Relaxed structures from a DFT study of interstitial H near the interface of amorphous ZrO2 on amorphous Al2O3

They can include metastable forms and reference structures, such as a clean host or a free molecule. Learned potentials proposed many of the starting structures, and made any amorphous part.

A periodic cell (Al52HO158Zr40, charge +1), relaxed in r2SCAN:
251
Lattice="11 0 0 0 11 0 0 0 23.5601" pbc="T T T"
O 0.674 4.525 0.13
Zr 10.989 6.584 0.126
Al 3.26 7.143 0.086
Zr 4.589 2.245 0.418
Zr 1.099 9.484 0.384
O 9.579 3.104 0.512
O 3.697 5.415 0.546
O 7.08 7.277 0.506
O 2.286 0.171 0.578
Zr 8.11 1.786 0.81
O 10.092 8.315 1.017
Zr 8.034 8.942 1.04
Zr 4.479 9.986 1.056
O 1.631 7.555 1.284
O 4.357 7.769 1.423
O 8.593 10.951 1.443
O 7.403 4.987 1.581
O 0.822 1.953 1.659
O 6.311 9.828 1.761
Zr 5.316 5.787 1.88
O 4.344 1.061 1.991
O 4.971 3.665 2.003
Zr 10.992 3.822 2.147
O 10.191 5.892 2.099
O 0.741 9.816 2.394
O 6.966 1.618 2.603
O 3.306 9.867 2.706
Zr 2.071 0.605 2.759
Zr 10.614 8.048 3.035
O 1.607 4.34 3.056
O 8.505 8.927 3.098
Zr 2.94 7.927 3.25
Zr 8.269 5.342 3.373
O 3.912 6.14 3.377
O 6.628 6.697 3.377
Zr 7.443 10.78 3.468
Zr 5.191 2.385 3.582
O 9.489 3.62 3.572
O 1.213 7.05 3.962
O 3.302 1.603 4.103
O 9.095 0.758 4.201
O 6.931 3.922 4.212
O 9.373 6.951 4.393
O 6.051 9.553 4.448
O 0.993 0.752 4.474
Zr 2.648 4.988 4.608
O 4.393 3.905 4.711
Zr 7.45 7.939 4.857
Zr 8.356 2.518 5.017
O 10.893 8.97 4.956
O 3.421 8.395 5.141
O 6.507 1.435 5.157
Zr 10.421 10.841 5.514
O 1.773 3.393 5.615
O 8.448 9.708 5.614
O 7.49 5.976 5.721
Zr 2.376 1.421 5.965
Zr 5.799 4.741 6.005
Zr 10.938 7.149 6.023
Zr 4.781 9.43 6.138
O 1.609 5.895 6.202
O 4.188 0.403 6.262
O 10.061 1.984 6.307
O 10.181 5.212 6.305
O 4.159 5.911 6.482
O 7.704 3.467 6.708
O 6.519 8.295 6.654
O 1.359 10.859 6.771
O 4.837 3.227 7.21
Zr 0.723 4.113 7.199
Zr 5.793 1.397 7.418
Zr 8.462 5.286 7.51
O 1.092 8.052 7.482
O 9.325 7.402 7.642
Zr 7.86 9.655 7.564
O 9.969 10.44 7.556
O 7.824 0.791 7.667
Zr 2.879 6.866 7.747
O 1.637 2.358 7.9
O 5.865 10.336 7.911
O 6.406 5.254 8.016
O 3.779 8.717 7.987
Zr 9.563 1.617 8.255
O 9.954 3.749 8.412
Zr 0.819 9.87 8.424
O 1.532 5.388 8.598
O 4.04 0.971 8.837
Zr 5.077 4.169 9.053
O 6.221 2.407 9.218
O 0.084 0.742 9.441
O 4.116 6.034 9.433
O 8.467 9.349 9.52
Zr 4.395 10.017 9.54
O 8.602 5.651 9.556
Zr 2.355 1.738 9.728
O 2.267 10.388 9.821
O 3.159 3.646 9.906
Zr 9.521 7.522 9.878
O 0.095 8.792 10.099
O 9.073 2.178 10.241
O 5.863 8.472 10.178
O 2.284 7.375 10.286
Zr 9.588 4.161 10.534
Zr 2.027 5.327 10.579
O 5.965 10.956 10.638
O 0.623 3.674 10.747
O 5.679 4.025 11.086
O 10.688 6.083 11.058
Zr 4.554 7.206 11.069
Zr 5.771 1.878 11.156
Zr 7.356 9.609 11.217
Zr 10.31 0.784 11.377
O 3.863 1.536 11.436
O 3.745 9.062 11.435
O 1.427 1.427 11.622
O 8.53 7.844 11.602
Zr 1.636 8.944 11.57
O 8.392 0.272 12.07
O 8.364 4.335 12.179
O 3.288 5.896 12.203
O 6.27 6.518 12.194
Al 6.631 4.791 12.293
Al 0.875 3.056 12.422
O 10.957 10.143 12.394
Al 2.834 1.217 12.86
O 10.406 2.156 12.866
Al 10.793 6.255 12.853
O 6.554 2.02 13.005
O 1.168 7.416 12.972
Al 7.616 7.326 13.123
O 0.686 4.731 13.16
O 7.002 9.073 13.171
O 2.195 10.482 13.305
O 2.257 2.853 13.538
Al 8.183 1.173 13.652
O 9.139 6.274 13.677
Al 2.786 6.585 13.796
O 4.261 0.671 13.902
O 6.691 4.62 14.051
O 3.57 8.185 14.112
Al 0.362 10.649 14.085
Al 8.468 4.47 14.203
Al 3.628 10.006 14.372
Al 5.66 1.521 14.488
O 8.638 2.706 14.534
O 9.612 0.214 14.584
O 4.425 5.888 14.66
O 7.005 0.394 14.818
Al 1.536 4.067 14.817
O 6.801 7.361 14.931
Al 6.875 9.613 14.858
O 0.853 1.133 15.067
Al 10.253 2.101 15.127
O 1.969 5.804 15.224
Al 4.91 7.551 15.194
Al 5.455 4.652 15.305
O 0.65 9.303 15.289
O 10.813 3.858 15.433
O 5.181 9.476 15.421
O 5.252 2.881 15.557
H 1.527 9.609 15.646
O 8.296 9.184 15.849
O 2.945 10.643 15.918
O 8.423 5.18 15.984
Al 8.197 7.345 16.128
Al 2.202 1.296 16.202
O 2.356 3.152 16.153
O 9.959 7.081 16.387
Al 9.161 10.703 16.401
Al 10.212 5.152 16.611
O 9.759 1.46 16.713
Al 0.031 8.415 16.747
O 4.31 7.419 16.858
Al 2.22 6.218 16.981
O 5.841 4.947 17.069
Al 4.325 10.256 17.13
O 5.162 0.769 17.219
Al 5.465 2.426 17.32
O 1.607 7.87 17.381
Al 7.612 4.687 17.54
O 0.682 5.471 17.521
O 10.355 9.876 17.548
O 7.186 2.89 17.612
O 7.338 7.169 17.692
O 7.972 0.115 17.774
Al 8.528 1.801 17.841
O 2.458 1.509 17.911
Al 2.496 3.356 17.952
O 3.16 5.158 18.045
Al 5.597 7.659 18.014
O 9.529 4.373 18.126
O 5.578 9.4 18.172
O 2.982 10.051 18.384
O 4.368 3.159 18.58
Al 4.862 4.994 18.629
Al 2.115 8.653 18.877
Al 6.936 10.259 18.895
O 1.118 3.53 19.124
Al 0.119 5.044 19.218
O 7.569 5.145 19.282
Al 10.628 10.432 19.271
Al 2.653 0.494 19.434
O 9.125 2.121 19.422
O 5.246 6.614 19.362
Al 7.983 6.965 19.465
O 9.712 6.848 19.619
O 0.824 0.621 19.713
O 7.674 8.859 19.691
O 0.558 8.987 19.669
Al 8.768 3.894 19.838
O 1.103 6.257 20.135
O 2.968 7.962 20.216
O 6.663 0.456 20.253
Al 0.943 2.29 20.376
O 5.289 4.451 20.445
O 2.701 1.999 20.452
Al 10.976 7.574 20.549
O 9.409 10.796 20.491
Al 3.921 3.224 20.577
Al 8.215 1.314 20.745
O 10.228 4.298 20.756
O 3.707 10.644 20.756
Al 2.649 6.327 21.012
O 7.793 3.082 21.112
Al 5.666 6.099 21.175
O 7.221 6.973 21.17
O 2.928 4.539 21.341
Al 5.233 0.299 21.434
Al 7.219 8.708 21.399
Al 3.926 8.897 21.405
O 5.013 2.237 21.595
O 5.634 9.382 21.677
Al 6.314 3.484 21.866
O 4.28 6.971 21.942
O 0.388 2.415 22.082
O 0.036 8.093 22.248
Al 9.528 10.613 22.242
O 8.451 0.989 22.484
Al 10.297 3.865 22.55
O 6.312 5.095 22.607
O 8.387 9.302 22.569
O 1.906 6.371 22.661
O 9.359 5.52 22.943
O 0.041 10.958 23.037
Al 2.439 4.556 23.112
O 3.083 8.94 23.062
O 5.061 0.351 23.215
O 2.709 2.783 23.429
Al 1.22 1.541 23.479
O 6.535 2.699 23.513
Al 7.693 5.726 23.516

A periodic cell (Al52HO158Zr40, charge +1), relaxed in HSE06:
251
Lattice="11 0 0 0 11 0 0 0 23.5601" pbc="T T T"
Al 3.256 7.136 0.117
O 0.685 4.512 0.163
Zr 10.998 6.563 0.166
Zr 4.605 2.229 0.446
Zr 1.098 9.468 0.405
O 9.59 3.085 0.539
O 7.103 7.284 0.471
O 2.284 0.151 0.605
O 3.711 5.412 0.576
Zr 8.12 1.774 0.823
O 10.087 8.29 1.049
Zr 8.036 8.922 1.054
Zr 4.469 9.97 1.089
O 1.634 7.557 1.292
O 8.568 10.937 1.442
O 4.353 7.757 1.459
O 7.395 5.015 1.594
O 0.838 1.95 1.683
O 6.304 9.804 1.76
Zr 5.315 5.763 1.911
O 4.335 1.047 2.014
O 4.979 3.647 2.019
O 10.201 5.862 2.111
Zr 10.993 3.815 2.168
O 0.729 9.825 2.391
O 6.955 1.605 2.606
O 3.296 9.847 2.737
Zr 2.067 0.592 2.768
O 1.591 4.321 3.107
Zr 10.625 8.07 3.057
O 8.49 8.929 3.107
Zr 2.963 7.911 3.286
Zr 8.283 5.353 3.379
O 3.915 6.119 3.394
O 6.64 6.699 3.389
Zr 7.434 10.768 3.44
Zr 5.183 2.363 3.601
O 9.478 3.616 3.565
O 1.224 7.105 3.94
O 3.286 1.596 4.116
O 9.063 0.746 4.18
O 6.954 3.939 4.212
O 9.387 6.958 4.387
O 0.978 0.747 4.465
O 6.053 9.578 4.455
Zr 2.687 4.937 4.614
O 4.433 3.889 4.719
Zr 7.463 7.947 4.866
Zr 8.35 2.511 5.002
O 10.873 8.975 4.963
O 6.477 1.481 5.174
O 3.465 8.351 5.191
Zr 10.391 10.851 5.497
O 8.449 9.701 5.62
O 1.818 3.392 5.68
O 7.534 5.997 5.718
Zr 2.339 1.409 5.961
Zr 5.877 4.731 5.992
Zr 10.948 7.154 6.034
O 1.649 5.917 6.145
Zr 4.799 9.468 6.136
O 4.152 0.428 6.296
O 10.007 1.934 6.263
O 10.254 5.189 6.308
O 4.211 5.887 6.463
O 6.521 8.338 6.647
O 7.756 3.5 6.685
O 1.291 10.884 6.76
O 4.904 3.282 7.215
Zr 0.785 4.16 7.247
Zr 5.76 1.436 7.442
O 1.145 8.105 7.408
Zr 8.539 5.276 7.519
O 9.922 10.461 7.549
Zr 2.939 6.915 7.595
O 9.431 7.316 7.64
Zr 7.826 9.725 7.554
O 7.785 0.826 7.669
O 1.593 2.339 7.931
O 5.836 10.369 7.905
O 6.471 5.301 7.987
O 3.798 8.739 7.972
Zr 9.567 1.627 8.237
O 10.055 3.737 8.417
Zr 0.737 9.88 8.398
O 1.595 5.526 8.549
O 4.012 1.008 8.891
Zr 5.141 4.265 9.041
O 6.184 2.45 9.22
O 10.991 0.718 9.495
O 4.09 6.116 9.478
O 8.399 9.254 9.461
Zr 4.369 10.055 9.517
O 8.665 5.593 9.551
Zr 2.323 1.826 9.768
O 3.246 3.676 9.764
O 2.208 10.401 9.795
Zr 9.515 7.456 9.891
O 0.102 8.726 9.998
O 8.963 2.197 10.108
O 5.797 8.497 10.188
Zr 2.156 5.355 10.49
O 2.289 7.423 10.524
Zr 9.634 4.058 10.604
O 5.903 10.976 10.638
O 0.85 3.757 10.654
Zr 5.69 1.904 11.108
O 5.637 4.058 11.072
O 10.691 6.083 11.097
Zr 4.477 7.32 11.141
Zr 7.322 9.61 11.162
Zr 10.225 0.856 11.425
O 3.742 9.207 11.433
O 3.777 1.647 11.455
Zr 1.638 9.11 11.456
O 8.493 7.845 11.578
O 1.352 1.462 11.695
O 8.281 0.322 11.917
O 8.284 4.466 12.13
O 6.186 6.575 12.225
O 10.204 2.7 12.25
Al 6.564 4.847 12.277
O 3.252 5.875 12.26
O 0.009 10.148 12.256
Al 0.896 3.173 12.366
Al 2.796 1.239 12.891
O 6.521 2.081 12.941
Al 10.732 6.234 12.863
Al 7.593 7.353 13.102
O 7.02 9.104 13.136
O 0.668 4.772 13.239
O 0.962 7.548 13.158
O 2.178 10.509 13.348
Al 8.156 1.3 13.511
O 2.176 2.848 13.583
O 9.101 6.298 13.695
O 4.28 0.663 13.842
O 9.841 0.679 13.91
Al 2.949 6.472 13.902
H 0.689 8.151 13.927
O 6.652 4.622 14.038
Al 0.383 10.649 14.044
Al 8.43 4.53 14.134
O 3.591 8.159 14.115
Al 5.67 1.526 14.42
O 8.677 2.798 14.435
Al 3.612 10.02 14.418
O 7.067 0.44 14.726
O 4.482 5.883 14.712
Al 6.896 9.663 14.807
Al 1.501 4.033 14.871
O 6.834 7.383 14.913
O 0.261 9.212 15.04
Al 10.209 2.064 15.131
O 0.812 1.093 15.192
Al 4.969 7.585 15.213
Al 5.478 4.611 15.337
O 2.005 5.764 15.264
O 5.22 9.493 15.398
O 10.815 3.786 15.522
O 5.265 2.826 15.57
O 8.291 9.21 15.833
O 8.413 5.197 15.983
O 3.077 10.756 15.953
Al 8.225 7.294 16.11
O 2.373 3.137 16.191
Al 2.191 1.283 16.259
O 9.983 7.067 16.399
O 9.511 1.228 16.539
Al 10.207 5.151 16.631
Al 0.1 8.445 16.585
Al 9.084 10.493 16.718
O 4.368 7.409 16.857
Al 2.2 6.196 17.017
O 5.849 4.911 17.087
Al 4.331 10.293 17.199
Al 5.465 2.41 17.348
O 1.62 7.868 17.35
O 5.26 0.74 17.432
Al 7.625 4.672 17.546
O 7.192 2.873 17.595
O 0.675 5.452 17.554
O 10.411 9.793 17.636
O 7.367 7.167 17.693
Al 8.465 1.728 17.83
O 7.952 0.031 17.961
O 2.47 1.509 17.962
Al 2.51 3.35 17.986
Al 5.626 7.634 18.027
O 9.521 4.345 18.124
O 3.164 5.162 18.077
O 5.537 9.361 18.224
O 2.958 10.045 18.408
O 4.37 3.162 18.595
Al 4.869 4.981 18.649
Al 2.112 8.624 18.875
Al 6.833 10.224 19.018
O 1.129 3.519 19.155
Al 0.118 5.025 19.25
O 7.576 5.12 19.286
O 9.113 2.078 19.383
O 5.285 6.587 19.375
Al 10.673 10.381 19.358
Al 2.658 0.48 19.47
Al 7.981 6.939 19.493
O 9.708 6.816 19.677
O 7.627 8.819 19.745
O 0.832 0.612 19.753
Al 8.767 3.853 19.827
O 0.6 8.952 19.751
O 1.102 6.224 20.175
O 2.986 7.926 20.21
O 6.651 0.431 20.348
Al 0.963 2.285 20.412
O 2.715 1.984 20.486
O 5.289 4.429 20.464
O 9.424 10.77 20.529
Al 3.924 3.214 20.616
Al 10.98 7.537 20.595
Al 8.228 1.281 20.751
O 10.221 4.238 20.766
O 3.712 10.619 20.78
Al 2.655 6.309 21.041
O 7.78 3.039 21.084
Al 5.67 6.068 21.196
O 7.232 6.928 21.209
O 2.934 4.524 21.376
Al 3.924 8.866 21.419
Al 5.217 0.277 21.49
Al 7.207 8.659 21.46
O 5.004 2.228 21.644
O 5.626 9.352 21.713
Al 6.327 3.451 21.881
O 4.28 6.948 21.956
O 0.415 2.406 22.117
O 0.036 8.054 22.294
Al 9.528 10.607 22.282
O 8.483 1.003 22.499
Al 10.309 3.848 22.578
O 6.323 5.059 22.62
O 8.381 9.303 22.597
O 1.913 6.35 22.692
O 9.377 5.495 22.965
Al 2.454 4.545 23.145
O 3.089 8.925 23.084
O 0.048 10.934 23.061
O 5.042 0.332 23.256
Al 1.238 1.536 23.513
O 6.55 2.667 23.528
O 2.734 2.775 23.468
Al 7.701 5.719 23.514

A periodic cell (Al52HO158Zr40, charge +1), relaxed in HSE06:
251
Lattice="11 0 0 0 11 0 0 0 23.5601" pbc="T T T"
Zr 10.991 6.583 0.142
Al 3.264 7.146 0.1
O 0.678 4.527 0.153
Zr 4.591 2.228 0.427
Zr 1.094 9.487 0.404
O 9.582 3.094 0.526
O 7.129 7.303 0.467
O 2.27 0.174 0.595
O 3.707 5.419 0.561
Zr 8.108 1.791 0.806
O 10.096 8.31 1.031
Zr 8.048 8.948 1.03
Zr 4.48 9.984 1.072
O 1.626 7.568 1.288
O 4.356 7.756 1.45
O 8.574 10.964 1.442
O 7.378 5.014 1.582
O 0.835 1.968 1.681
O 6.314 9.819 1.744
Zr 5.293 5.762 1.916
O 4.348 1.048 1.996
O 4.96 3.651 2.017
O 10.193 5.886 2.101
Zr 10.994 3.835 2.164
O 0.723 9.83 2.391
O 6.962 1.62 2.605
O 3.283 9.854 2.692
Zr 2.061 0.597 2.763
Zr 10.613 8.064 3.048
O 1.577 4.347 3.114
O 8.503 8.939 3.092
Zr 2.947 7.919 3.256
Zr 8.264 5.354 3.363
O 3.9 6.122 3.393
O 6.635 6.702 3.383
Zr 7.449 10.782 3.438
Zr 5.187 2.373 3.593
O 9.474 3.63 3.563
O 1.212 7.096 3.963
O 3.296 1.589 4.105
O 9.073 0.756 4.205
O 6.94 3.943 4.21
O 9.371 6.957 4.385
O 0.99 0.738 4.476
O 6.077 9.582 4.451
Zr 2.674 4.959 4.634
O 4.415 3.892 4.726
Zr 7.463 7.955 4.852
Zr 8.344 2.524 5.004
O 10.879 8.973 4.963
O 3.473 8.402 5.118
O 6.49 1.479 5.171
Zr 10.404 10.845 5.516
O 8.463 9.703 5.624
O 1.801 3.382 5.65
O 7.492 6 5.733
Zr 2.362 1.402 5.957
Zr 5.832 4.731 6.015
Zr 10.962 7.158 6.026
Zr 4.801 9.44 6.136
O 1.635 5.899 6.193
O 4.174 0.402 6.281
O 10.032 1.952 6.3
O 10.224 5.221 6.312
O 4.176 5.888 6.497
O 6.535 8.324 6.64
O 7.742 3.507 6.677
O 1.328 10.866 6.771
O 4.878 3.234 7.225
Zr 0.749 4.122 7.214
Zr 5.777 1.395 7.445
Zr 8.495 5.303 7.486
O 1.129 8.06 7.464
O 9.38 7.378 7.639
Zr 7.857 9.689 7.556
O 9.954 10.448 7.557
O 7.815 0.81 7.691
Zr 2.904 6.862 7.733
O 1.632 2.345 7.912
O 5.864 10.339 7.907
O 6.436 5.243 8.016
O 3.813 8.699 7.974
Zr 9.576 1.616 8.254
O 9.984 3.743 8.399
Zr 0.802 9.869 8.418
O 1.567 5.392 8.586
O 4.056 0.96 8.857
Zr 5.111 4.179 9.056
O 6.21 2.401 9.231
O 0.065 0.714 9.443
O 8.63 5.647 9.527
O 4.125 6.025 9.451
O 8.436 9.31 9.496
Zr 4.397 10.002 9.535
Zr 2.375 1.733 9.724
O 2.266 10.377 9.785
O 3.184 3.634 9.886
Zr 9.518 7.515 9.873
O 0.099 8.774 10.08
O 9.118 2.196 10.234
O 5.842 8.479 10.194
O 2.295 7.359 10.295
Zr 9.609 4.176 10.518
Zr 2.074 5.314 10.556
O 5.957 10.949 10.645
O 0.645 3.712 10.756
O 5.692 4.012 11.083
O 10.669 6.09 11.057
Zr 4.539 7.213 11.079
Zr 5.746 1.87 11.158
Zr 7.352 9.604 11.206
Zr 10.317 0.795 11.378
O 3.85 1.534 11.442
O 3.722 9.059 11.418
O 1.427 1.441 11.598
O 8.521 7.847 11.585
Zr 1.628 8.93 11.556
O 8.402 0.268 12.046
O 8.376 4.342 12.15
O 3.288 5.894 12.202
O 6.266 6.517 12.178
Al 6.647 4.794 12.275
Al 0.876 3.067 12.422
O 10.968 10.15 12.375
Al 10.794 6.25 12.845
Al 2.819 1.218 12.863
O 10.423 2.149 12.865
O 6.537 1.993 12.994
O 1.166 7.417 12.96
Al 7.616 7.324 13.108
O 0.674 4.73 13.177
O 7.008 9.071 13.152
O 2.188 10.483 13.299
O 2.245 2.85 13.54
Al 8.171 1.162 13.635
O 9.137 6.273 13.668
Al 2.785 6.579 13.798
O 4.24 0.676 13.913
O 6.702 4.63 14.032
O 3.565 8.183 14.107
Al 0.358 10.649 14.076
Al 8.476 4.473 14.191
Al 3.615 10.007 14.373
Al 5.653 1.508 14.495
O 8.634 2.704 14.5
O 9.608 0.212 14.569
O 4.431 5.898 14.659
O 7.003 0.381 14.803
Al 1.518 4.059 14.823
Al 6.874 9.598 14.845
O 6.805 7.379 14.923
O 0.845 1.127 15.069
Al 10.241 2.092 15.106
O 1.97 5.795 15.227
Al 4.905 7.559 15.194
Al 5.468 4.663 15.29
O 0.642 9.309 15.292
O 10.796 3.852 15.437
O 5.175 9.479 15.402
O 5.261 2.896 15.534
H 1.514 9.621 15.646
O 8.294 9.187 15.844
O 2.929 10.629 15.92
O 8.418 5.179 15.982
Al 8.195 7.349 16.127
Al 2.195 1.289 16.202
O 2.341 3.142 16.157
O 9.953 7.085 16.389
Al 9.152 10.705 16.395
Al 10.197 5.144 16.616
O 9.728 1.459 16.693
Al 0.024 8.42 16.75
O 4.329 7.438 16.858
Al 2.189 6.205 16.984
O 5.838 4.946 17.061
Al 4.322 10.259 17.123
O 5.137 0.788 17.154
Al 5.454 2.44 17.297
O 1.597 7.863 17.388
Al 7.604 4.685 17.54
O 0.661 5.466 17.53
O 7.174 2.89 17.604
O 10.349 9.883 17.55
O 7.341 7.172 17.694
O 7.963 0.114 17.776
Al 8.512 1.8 17.834
O 2.446 1.502 17.912
Al 2.492 3.347 17.955
O 3.148 5.157 18.034
Al 5.606 7.671 18.016
O 9.515 4.367 18.129
O 5.585 9.418 18.166
O 2.984 10.045 18.389
O 4.362 3.164 18.565
Al 4.85 5 18.615
Al 2.11 8.65 18.883
Al 6.945 10.254 18.906
O 1.118 3.531 19.132
Al 0.109 5.04 19.232
O 7.563 5.143 19.281
Al 10.626 10.434 19.274
Al 2.648 0.492 19.435
O 9.105 2.118 19.414
O 5.24 6.615 19.354
Al 7.984 6.958 19.467
O 9.711 6.829 19.637
O 0.823 0.62 19.726
O 7.676 8.855 19.696
O 0.546 8.981 19.669
Al 8.758 3.888 19.837
O 1.1 6.247 20.151
O 2.949 7.966 20.236
O 6.657 0.45 20.262
O 2.707 2.002 20.443
Al 0.95 2.293 20.387
O 5.273 4.453 20.438
O 9.407 10.804 20.492
Al 3.915 3.231 20.586
Al 10.976 7.566 20.559
Al 8.206 1.315 20.742
O 10.22 4.273 20.764
O 3.699 10.642 20.761
Al 2.644 6.327 21.033
O 7.775 3.075 21.102
Al 5.662 6.097 21.166
O 7.213 6.976 21.161
Al 5.224 0.29 21.439
O 2.925 4.539 21.361
Al 7.216 8.707 21.405
Al 3.92 8.897 21.417
O 5.004 2.242 21.609
O 5.63 9.381 21.672
Al 6.308 3.481 21.87
O 4.276 6.968 21.944
O 0.406 2.418 22.098
Al 9.528 10.628 22.241
O 0.035 8.069 22.261
O 8.458 1.006 22.484
Al 10.302 3.862 22.567
O 6.324 5.095 22.592
O 8.384 9.323 22.567
O 1.909 6.366 22.684
O 9.369 5.51 22.959
O 0.038 10.945 23.046
Al 2.446 4.557 23.13
O 3.095 8.943 23.085
O 5.035 0.342 23.219
Al 1.224 1.553 23.503
O 6.527 2.691 23.52
O 2.724 2.787 23.451
Al 7.695 5.731 23.512
